Relaxed structures from a DFT study of interstitial Ti in GaN (P63mc)

They can include metastable forms and reference structures, such as a clean host or a free molecule. Learned potentials proposed many of the starting structures, and made any amorphous part.

A periodic cell (Ga78N78Ti, charge +3, net moment 1 μB), relaxed in HSE06:
157
Lattice="11.1438 -2.7574 5.1846 -1.592 -8.2721 10.3692 6.3679 -5.5148 -10.3692" pbc="T T T"
N 7.963 -6.437 -8.417
Ga 6.365 -7.343 -7.783
N 9.55 -7.365 -5.798
N 12.741 -7.35 -5.803
N 6.354 -7.341 -5.83
N 4.76 -4.607 -5.834
Ga 6.34 -9.16 -5.183
Ga 9.548 -9.194 -5.177
Ga 7.956 -6.45 -5.179
Ga 4.765 -6.441 -5.185
Ga 11.142 -6.437 -5.172
N 6.372 -3.806 -3.28
N 6.347 -9.183 -3.233
N 9.557 -9.228 -3.227
N 12.729 -9.209 -3.223
N 15.928 -9.177 -3.243
N 4.757 -6.458 -3.232
N 7.962 -6.472 -3.228
N 11.139 -6.445 -3.224
N 3.195 -3.665 -3.226
Ga 4.763 -10.109 -2.591
Ga 7.937 -10.081 -2.593
Ga 11.145 -10.112 -2.566
Ga 14.349 -10.066 -2.594
Ga 6.354 -7.355 -2.584
Ga 9.558 -7.374 -2.591
Ga 12.732 -7.355 -2.59
Ga 15.92 -7.349 -2.603
Ga 7.993 -4.655 -2.595
Ga 4.745 -4.642 -2.591
N 6.38 -12.868 -0.647
N 4.773 -10.106 -0.634
N 7.965 -10.118 -0.646
N 11.142 -10.078 -0.621
N 14.309 -10.118 -0.645
N 3.184 -7.355 -0.622
N 6.364 -7.35 -0.629
N 9.546 -7.347 -0.639
N 12.734 -7.347 -0.638
N 4.776 -4.593 -0.639
N 7.952 -4.579 -0.648
N 11.141 -4.597 -0.641
N 3.154 -1.855 -0.631
Ga 4.776 -11.945 -0.002
Ga 7.934 -11.933 0.014
Ga 14.324 -11.938 -0.004
Ga 3.189 -9.188 0.024
Ga 6.365 -9.191 -0.003
Ga 9.534 -9.168 0.012
Ga 12.746 -9.162 0.014
Ga 4.774 -6.441 0.013
Ga 7.956 -6.429 -0.004
Ga 11.142 -6.433 -0.003
Ga 14.322 -6.446 0.001
Ga 3.17 -3.701 0
Ga 6.362 -3.687 -0.012
Ga 9.556 -3.687 -0.001
Ga 1.564 -0.918 0.005
Ga 11.181 -11.797 0.168
N 14.305 -11.959 1.939
N 7.964 -6.424 1.948
N 11.153 -6.429 1.948
N 3.196 -3.671 1.948
N 6.369 -3.657 1.93
N 9.557 -3.67 1.945
N 9.541 -14.721 2.034
N 4.783 -11.952 1.952
N 7.964 -11.948 1.957
N 11.153 -11.93 2.041
N 3.187 -9.185 1.999
N 6.375 -9.193 1.954
N 9.553 -9.191 1.96
N 12.736 -9.187 1.964
N 1.59 -6.434 1.99
N 4.772 -6.435 1.989
Ga 6.374 -12.875 2.587
Ga 9.54 -12.861 2.626
Ga 12.748 -12.872 2.639
Ga 4.793 -10.121 2.575
Ga 7.966 -10.11 2.596
Ga 11.146 -10.07 2.644
Ga 14.315 -10.122 2.603
Ga 6.387 -7.358 2.57
Ga 3.178 -7.349 2.601
Ga 9.562 -7.346 2.574
Ga 12.737 -7.347 2.595
Ga 1.598 -4.569 2.56
Ga 4.783 -4.579 2.579
Ga 7.966 -4.583 2.573
Ga 11.146 -4.595 2.583
Ga 3.154 -1.854 2.638
Ga 6.374 -1.846 2.633
N 14.332 -15.619 4.548
N 6.386 -12.891 4.536
N 1.58 -10.119 4.547
N 4.8 -10.144 4.549
N 6.405 -7.361 4.544
N 9.573 -7.356 4.523
N 12.736 -7.364 4.549
N 4.784 -4.58 4.542
N 7.959 -4.576 4.525
N 11.139 -4.592 4.533
N 1.57 -4.537 4.507
N 9.552 -12.872 4.562
N 12.746 -12.867 4.575
N 7.963 -10.117 4.552
N 11.145 -10.106 4.581
N 3.163 -7.34 4.702
Ga 1.431 -6.344 5.042
Ga 4.783 -12.016 5.128
Ga 3.193 -9.288 5.103
Ga 4.866 -6.394 5.103
Ga 8.016 -6.407 5.12
Ga 12.742 -14.707 5.199
Ga 7.962 -11.957 5.187
Ga 11.143 -11.954 5.189
Ga 6.383 -9.203 5.16
Ga 9.548 -9.184 5.178
Ga 12.739 -9.195 5.201
Ga 11.151 -6.428 5.167
Ga 6.38 -3.665 5.194
Ga 9.554 -3.668 5.174
Ga 3.032 -7.266 6.909
N 1.448 -6.356 7.023
N 12.732 -14.711 7.145
N 7.952 -11.952 7.14
N 11.137 -11.96 7.137
N 9.531 -9.181 7.129
N 8.065 -6.377 7.082
N 11.16 -6.419 7.118
N 3.243 -9.191 7.162
N 6.339 -9.18 7.154
N 4.805 -6.489 7.163
Ga 4.826 -10.326 7.643
Ga 6.578 -7.297 7.644
Ga 11.115 -10.126 7.738
Ga 9.55 -12.88 7.776
Ga 12.722 -12.878 7.768
Ga 1.586 -10.111 7.793
Ga 7.971 -10.125 7.78
Ga -0.04 -7.356 7.775
Ga 9.61 -7.351 7.769
Ti 4.467 -8.096 8.731
N 7.945 -10.116 9.726
N 11.081 -10.127 9.686
N 4.744 -10.033 9.663
N 6.284 -7.372 9.665
N 9.528 -7.352 9.72
N 3.219 -7.373 9.859
Ga 11.131 -11.952 10.363
Ga 6.41 -9.224 10.424
Ga 9.523 -9.188 10.371
Ga 3.068 -9.302 10.531
N 11.163 -11.941 12.317
N 6.355 -9.188 12.339
N 9.527 -9.188 12.319
Ga 7.957 -10.115 12.974

A periodic cell (Ga78N78Ti, charge +4), relaxed in HSE06:
157
Lattice="11.1438 -2.7574 5.1846 -1.592 -8.2721 10.3692 6.3679 -5.5148 -10.3692" pbc="T T T"
N 8.097 -6.401 -8.515
Ga 6.331 -7.379 -7.787
N 6.384 -7.338 -5.858
N 12.727 -7.349 -5.829
N 4.77 -4.604 -5.832
N 9.551 -7.368 -5.747
Ga 6.354 -9.183 -5.201
Ga 4.769 -6.438 -5.19
Ga 7.946 -6.442 -5.148
Ga 11.161 -6.442 -5.14
N 6.348 -9.166 -3.252
N 15.939 -9.187 -3.25
N 6.38 -3.732 -3.263
N 9.57 -9.193 -3.216
N 12.744 -9.188 -3.23
N 4.772 -6.428 -3.24
N 7.962 -6.447 -3.221
N 11.149 -6.434 -3.212
N 3.179 -3.683 -3.222
Ga 4.771 -10.094 -2.6
Ga 11.163 -10.102 -2.58
Ga 14.328 -10.115 -2.595
Ga 7.944 -10.039 -2.649
Ga 9.56 -7.351 -2.585
Ga 12.738 -7.356 -2.582
Ga 15.892 -7.357 -2.592
Ga 6.355 -7.338 -2.588
Ga 4.774 -4.604 -2.593
Ga 7.976 -4.623 -2.581
N 7.949 -9.986 -0.684
N 6.366 -12.869 -0.631
N 4.776 -10.104 -0.639
N 11.136 -10.133 -0.629
N 14.329 -10.114 -0.646
N 12.736 -7.363 -0.634
N 3.185 -7.347 -0.636
N 6.353 -7.322 -0.638
N 9.558 -7.344 -0.64
N 4.763 -4.565 -0.638
N 7.965 -4.609 -0.64
N 11.142 -4.596 -0.627
N 3.167 -1.748 -0.573
Ga 7.892 -11.75 -0.213
Ga 1.382 -0.965 -0.214
Ga 11.154 -11.952 0.024
Ga 4.735 -11.924 0.001
Ga 14.324 -11.945 -0.006
Ga 3.183 -9.179 0.011
Ga 9.585 -9.156 -0.005
Ga 12.743 -9.198 0.001
Ga 6.326 -9.135 -0.001
Ga 14.322 -6.453 -0.005
Ga 4.762 -6.419 0.003
Ga 7.965 -6.438 -0.001
Ga 11.148 -6.438 -0.01
Ga 3.182 -3.678 0.022
Ga 6.381 -3.712 -0.004
Ti 8.168 -13.908 1.059
N 7.999 -12.09 1.858
N 14.33 -11.943 1.947
N 9.557 -9.218 1.942
N 11.134 -6.458 1.943
N 7.955 -6.441 1.949
N 6.343 -3.666 1.943
N 9.515 -3.667 1.937
N 9.48 -14.666 2.026
N 4.762 -11.943 1.955
N 11.184 -11.929 1.968
N 3.184 -9.194 1.971
N 6.373 -9.222 1.95
N 12.746 -9.185 1.953
N 4.775 -6.452 1.959
N 1.599 -6.447 1.965
N 3.183 -3.724 1.966
Ga 11.071 -4.627 2.521
Ga 12.775 -12.864 2.611
Ga 4.763 -10.096 2.609
Ga 7.972 -10.082 2.58
Ga 11.175 -10.079 2.607
Ga 14.333 -10.108 2.593
Ga 3.185 -7.361 2.611
Ga 6.372 -7.358 2.586
Ga 9.539 -7.362 2.587
Ga 12.726 -7.361 2.594
Ga 1.572 -4.633 2.604
Ga 4.791 -4.634 2.604
Ga 7.942 -4.604 2.583
Ga 6.403 -1.863 2.605
Ga 6.275 -12.82 2.664
Ga 9.706 -12.745 2.775
Ga 3.151 -2.032 2.768
N 14.319 -15.625 4.543
N 7.972 -10.147 4.509
N 6.37 -7.36 4.533
N 9.535 -7.378 4.537
N 11.029 -4.654 4.49
N 4.771 -4.603 4.55
N 7.926 -4.602 4.534
N 6.38 -12.88 4.552
N 9.57 -12.855 4.631
N 12.74 -12.864 4.558
N 1.601 -10.11 4.597
N 4.78 -10.118 4.575
N 11.157 -10.108 4.554
N 3.184 -7.363 4.591
N 12.742 -7.331 4.552
N 1.589 -4.591 4.554
Ga 6.397 -9.189 5.148
Ga 12.728 -14.696 5.195
Ga 4.76 -11.973 5.173
Ga 7.956 -11.945 5.227
Ga 11.189 -11.924 5.248
Ga 3.193 -9.198 5.193
Ga 9.559 -9.206 5.182
Ga 12.748 -9.186 5.193
Ga 11.117 -6.483 5.176
Ga 1.581 -6.427 5.175
Ga 4.793 -6.439 5.178
Ga 7.955 -6.439 5.177
Ga 3.189 -3.718 5.225
Ga 6.354 -3.68 5.191
Ga 9.481 -3.672 5.171
N 12.731 -14.701 7.146
N 6.431 -9.179 7.091
N 9.572 -9.191 7.131
N 4.787 -6.429 7.145
N 7.964 -6.431 7.13
N 11.158 -6.429 7.126
N 7.961 -11.95 7.156
N 11.156 -11.949 7.18
N 1.566 -6.403 7.156
N 3.207 -9.203 7.301
Ga 4.937 -10.197 7.648
Ga 1.513 -10.14 7.686
Ga -0.034 -7.336 7.731
Ga 3.176 -7.268 7.69
Ga 9.558 -12.87 7.792
Ga 12.744 -12.87 7.806
Ga 7.999 -10.108 7.782
Ga 11.149 -10.109 7.791
Ga 6.385 -7.354 7.77
Ga 9.546 -7.356 7.769
Ga 3.334 -9.278 9.54
N 4.914 -10.187 9.629
N 7.979 -10.105 9.728
N 11.145 -10.104 9.747
N 6.345 -7.359 9.726
N 9.546 -7.346 9.719
N 3.1 -7.382 9.797
Ga 7.953 -11.944 10.354
Ga 11.128 -11.943 10.353
Ga 6.409 -9.184 10.368
Ga 9.553 -9.178 10.365
N 11.101 -11.944 12.337
N 6.344 -9.182 12.316
N 9.532 -9.179 12.326
Ga 7.946 -10.11 12.955

A periodic cell (Ga78N78Ti, charge +3, net moment 1 μB), relaxed in HSE06:
157
Lattice="11.1438 -2.7574 5.1846 -1.592 -8.2721 10.3692 6.3679 -5.5148 -10.3692" pbc="T T T"
N 8.038 -6.419 -8.49
Ga 6.357 -7.363 -7.792
N 6.378 -7.342 -5.851
N 12.736 -7.353 -5.816
N 4.77 -4.605 -5.834
N 9.545 -7.369 -5.748
Ga 6.354 -9.182 -5.201
Ga 4.771 -6.44 -5.192
Ga 7.945 -6.439 -5.154
Ga 11.158 -6.44 -5.152
N 6.379 -3.736 -3.271
N 6.347 -9.169 -3.25
N 9.566 -9.195 -3.217
N 12.744 -9.189 -3.227
N 15.934 -9.191 -3.247
N 4.77 -6.43 -3.239
N 7.96 -6.448 -3.221
N 11.148 -6.434 -3.216
N 3.176 -3.689 -3.231
Ga 4.771 -10.099 -2.597
Ga 11.162 -10.1 -2.581
Ga 14.331 -10.114 -2.593
Ga 7.942 -10.048 -2.64
Ga 9.559 -7.352 -2.589
Ga 12.739 -7.355 -2.586
Ga 15.902 -7.358 -2.596
Ga 6.354 -7.34 -2.589
Ga 4.772 -4.605 -2.596
Ga 7.975 -4.623 -2.583
N 7.946 -9.986 -0.683
N 6.383 -12.878 -0.62
N 4.777 -10.107 -0.638
N 11.138 -10.125 -0.63
N 14.327 -10.115 -0.644
N 12.735 -7.36 -0.637
N 3.185 -7.349 -0.636
N 6.352 -7.321 -0.638
N 9.558 -7.34 -0.642
N 4.762 -4.567 -0.641
N 7.963 -4.607 -0.64
N 11.142 -4.594 -0.631
N 3.152 -1.782 -0.615
Ga 7.901 -11.738 -0.134
Ga 1.376 -0.977 -0.136
Ga 4.749 -11.932 0.007
Ga 11.149 -11.948 0.023
Ga 14.323 -11.947 -0.004
Ga 3.184 -9.183 0.011
Ga 9.581 -9.154 -0.003
Ga 12.741 -9.196 0
Ga 6.327 -9.135 0.002
Ga 14.323 -6.453 -0.009
Ga 4.761 -6.418 0.003
Ga 7.963 -6.435 -0.002
Ga 11.148 -6.435 -0.01
Ga 3.177 -3.677 0.019
Ga 6.377 -3.707 -0.003
Ti 8.268 -13.967 0.951
N 7.985 -12.032 1.882
N 14.327 -11.947 1.949
N 9.555 -9.21 1.944
N 11.135 -6.454 1.943
N 7.955 -6.438 1.948
N 6.347 -3.666 1.943
N 9.518 -3.667 1.937
N 4.767 -11.944 1.959
N 11.172 -11.934 1.969
N 3.186 -9.193 1.971
N 6.372 -9.214 1.953
N 12.743 -9.189 1.953
N 1.599 -6.445 1.964
N 4.774 -6.445 1.958
N 3.179 -3.711 1.966
N 9.515 -14.686 2.083
Ga 11.078 -4.621 2.531
Ga 12.762 -12.866 2.608
Ga 6.315 -12.841 2.632
Ga 4.768 -10.103 2.605
Ga 7.971 -10.109 2.574
Ga 11.166 -10.086 2.604
Ga 14.33 -10.111 2.593
Ga 3.186 -7.359 2.609
Ga 6.372 -7.356 2.584
Ga 9.539 -7.362 2.586
Ga 12.724 -7.364 2.593
Ga 1.574 -4.624 2.599
Ga 4.785 -4.62 2.6
Ga 7.941 -4.6 2.583
Ga 6.39 -1.854 2.61
Ga 3.142 -1.99 2.75
Ga 9.664 -12.759 2.756
N 14.325 -15.625 4.545
N 6.381 -12.881 4.545
N 7.971 -10.141 4.513
N 6.368 -7.356 4.532
N 9.533 -7.377 4.537
N 11.028 -4.653 4.492
N 4.769 -4.599 4.548
N 7.926 -4.603 4.534
N 9.568 -12.851 4.629
N 12.74 -12.865 4.558
N 1.601 -10.109 4.593
N 4.779 -10.117 4.575
N 11.154 -10.109 4.553
N 3.183 -7.362 4.587
N 12.737 -7.339 4.55
N 1.587 -4.592 4.552
Ga 6.399 -9.187 5.143
Ga 12.732 -14.698 5.197
Ga 4.768 -11.978 5.16
Ga 7.952 -11.945 5.22
Ga 11.181 -11.929 5.239
Ga 3.193 -9.197 5.195
Ga 9.555 -9.207 5.18
Ga 12.744 -9.189 5.192
Ga 11.115 -6.481 5.179
Ga 1.579 -6.427 5.174
Ga 4.791 -6.435 5.174
Ga 7.955 -6.439 5.177
Ga 3.185 -3.711 5.219
Ga 6.354 -3.679 5.193
Ga 9.482 -3.674 5.175
N 12.734 -14.7 7.149
N 6.432 -9.176 7.088
N 9.571 -9.19 7.131
N 1.564 -6.404 7.147
N 4.79 -6.425 7.137
N 7.963 -6.432 7.131
N 11.151 -6.431 7.129
N 7.959 -11.949 7.155
N 11.157 -11.949 7.177
N 3.205 -9.202 7.296
Ga 4.94 -10.201 7.635
Ga 1.5 -10.149 7.695
Ga 3.176 -7.253 7.698
Ga 9.557 -12.87 7.787
Ga 12.745 -12.869 7.803
Ga 7.999 -10.108 7.782
Ga 11.149 -10.109 7.787
Ga 6.382 -7.352 7.77
Ga 9.548 -7.354 7.771
Ga -0.024 -7.342 7.755
Ga 3.333 -9.277 9.494
N 4.916 -10.188 9.615
N 7.978 -10.104 9.73
N 11.144 -10.105 9.742
N 6.347 -7.358 9.726
N 9.545 -7.349 9.723
N 3.122 -7.353 9.756
Ga 7.952 -11.944 10.355
Ga 11.128 -11.941 10.353
Ga 6.403 -9.185 10.369
Ga 9.555 -9.181 10.37
N 11.1 -11.942 12.328
N 6.349 -9.186 12.318
N 9.54 -9.184 12.33
Ga 7.948 -10.11 12.957

A periodic cell (Ga78N78Ti, charge +2, net moment 2 μB), relaxed in HSE06:
157
Lattice="11.1438 -2.7574 5.1846 -1.592 -8.2721 10.3692 6.3679 -5.5148 -10.3692" pbc="T T T"
N 7.964 -6.434 -8.424
Ga 6.373 -7.344 -7.786
N 9.551 -7.361 -5.818
N 12.732 -7.353 -5.818
N 6.361 -7.348 -5.834
N 4.758 -4.609 -5.844
Ga 6.36 -9.178 -5.192
Ga 4.77 -6.441 -5.192
Ga 7.959 -6.447 -5.19
Ga 11.139 -6.436 -5.182
N 6.365 -3.842 -3.296
N 6.336 -9.174 -3.24
N 9.548 -9.21 -3.231
N 12.735 -9.197 -3.232
N 15.938 -9.169 -3.246
N 4.752 -6.463 -3.241
N 7.962 -6.47 -3.237
N 11.139 -6.439 -3.231
N 3.187 -3.674 -3.236
Ga 4.759 -10.105 -2.59
Ga 7.92 -10.05 -2.592
Ga 11.144 -10.099 -2.584
Ga 14.357 -10.049 -2.596
Ga 9.557 -7.366 -2.594
Ga 6.351 -7.35 -2.591
Ga 12.733 -7.348 -2.597
Ga 15.919 -7.34 -2.61
Ga 4.732 -4.654 -2.594
Ga 7.994 -4.658 -2.593
N 14.318 -10.115 -0.65
N 6.364 -12.866 -0.645
N 4.771 -10.105 -0.638
N 7.953 -10.106 -0.644
N 11.14 -10.079 -0.636
N 3.18 -7.356 -0.635
N 6.363 -7.351 -0.637
N 9.547 -7.347 -0.641
N 12.737 -7.348 -0.644
N 4.773 -4.6 -0.646
N 7.958 -4.595 -0.645
N 11.147 -4.6 -0.646
N 3.153 -1.854 -0.641
Ga 4.771 -11.938 0.005
Ga 7.938 -11.935 0.001
Ga 14.338 -11.94 0.002
Ga 3.18 -9.191 0.01
Ga 6.357 -9.186 0.006
Ga 9.536 -9.173 0.003
Ga 12.743 -9.172 0.003
Ga 4.77 -6.442 0.006
Ga 7.954 -6.437 0.001
Ga 11.145 -6.435 -0.008
Ga 14.326 -6.433 -0.009
Ga 3.175 -3.697 0
Ga 6.363 -3.699 0
Ga 9.561 -3.696 -0.003
Ga 1.567 -0.919 -0.003
Ga 11.139 -11.842 0.079
N 14.308 -11.957 1.944
N 7.964 -11.945 1.944
N 11.147 -6.432 1.943
N 3.197 -3.676 1.949
N 6.363 -3.672 1.943
N 9.552 -3.672 1.946
N 9.54 -14.707 1.982
N 4.783 -11.94 1.959
N 11.138 -11.94 1.984
N 3.183 -9.19 1.968
N 6.365 -9.188 1.963
N 9.547 -9.193 1.952
N 12.73 -9.191 1.953
N 1.589 -6.433 1.959
N 4.774 -6.436 1.964
N 7.958 -6.431 1.955
Ga 6.374 -12.872 2.577
Ga 9.541 -12.862 2.609
Ga 12.732 -12.866 2.611
Ga 4.776 -10.107 2.595
Ga 7.957 -10.107 2.592
Ga 11.139 -10.09 2.613
Ga 14.31 -10.124 2.597
Ga 3.18 -7.352 2.593
Ga 9.558 -7.352 2.573
Ga 12.731 -7.353 2.587
Ga 6.369 -7.35 2.591
Ga 1.606 -4.587 2.576
Ga 4.777 -4.597 2.593
Ga 7.96 -4.586 2.574
Ga 11.139 -4.6 2.582
Ga 3.167 -1.849 2.609
Ga 6.357 -1.847 2.609
N 6.383 -12.885 4.527
N 9.57 -7.357 4.523
N 12.737 -7.36 4.539
N 1.584 -4.574 4.527
N 7.96 -4.572 4.523
N 11.136 -4.595 4.533
N 14.328 -15.617 4.553
N 9.549 -12.869 4.551
N 12.734 -12.866 4.553
N 1.592 -10.106 4.552
N 4.774 -10.124 4.571
N 7.955 -10.112 4.552
N 11.14 -10.109 4.556
N 3.172 -7.345 4.57
N 6.379 -7.347 4.568
N 4.776 -4.599 4.552
Ga 4.775 -12.004 5.11
Ga 1.546 -6.406 5.109
Ga 8.005 -6.405 5.107
Ga 12.731 -14.703 5.187
Ga 7.958 -11.954 5.182
Ga 11.141 -11.95 5.186
Ga 3.177 -9.193 5.169
Ga 6.371 -9.195 5.169
Ga 9.549 -9.187 5.177
Ga 12.734 -9.194 5.187
Ga 4.776 -6.429 5.169
Ga 11.153 -6.432 5.169
Ga 3.181 -3.68 5.183
Ga 6.368 -3.674 5.182
Ga 9.554 -3.668 5.174
N 12.73 -14.702 7.137
N 7.95 -11.951 7.137
N 11.139 -11.952 7.136
N 9.539 -9.183 7.132
N 1.446 -6.354 7.072
N 8.097 -6.352 7.069
N 11.173 -6.422 7.122
N 3.202 -9.178 7.168
N 6.342 -9.18 7.167
N 4.774 -6.462 7.168
Ga 4.771 -10.371 7.611
Ga 2.956 -7.223 7.612
Ga 6.591 -7.226 7.611
Ga 9.553 -12.873 7.772
Ga 12.731 -12.866 7.776
Ga 1.574 -10.117 7.78
Ga 7.968 -10.119 7.78
Ga 11.135 -10.116 7.756
Ga -0.074 -7.355 7.777
Ga 9.62 -7.353 7.77
Ti 4.772 -8.273 8.644
N 4.769 -10.107 9.714
N 7.976 -10.126 9.727
N 11.125 -10.115 9.708
N 3.183 -7.354 9.715
N 6.358 -7.357 9.715
N 9.546 -7.352 9.718
Ga 11.139 -11.948 10.361
Ga 3.086 -9.243 10.446
Ga 6.45 -9.247 10.446
Ga 9.556 -9.187 10.365
N 11.144 -11.941 12.318
N 9.513 -9.182 12.315
N 6.357 -9.196 12.351
Ga 7.953 -10.118 12.981
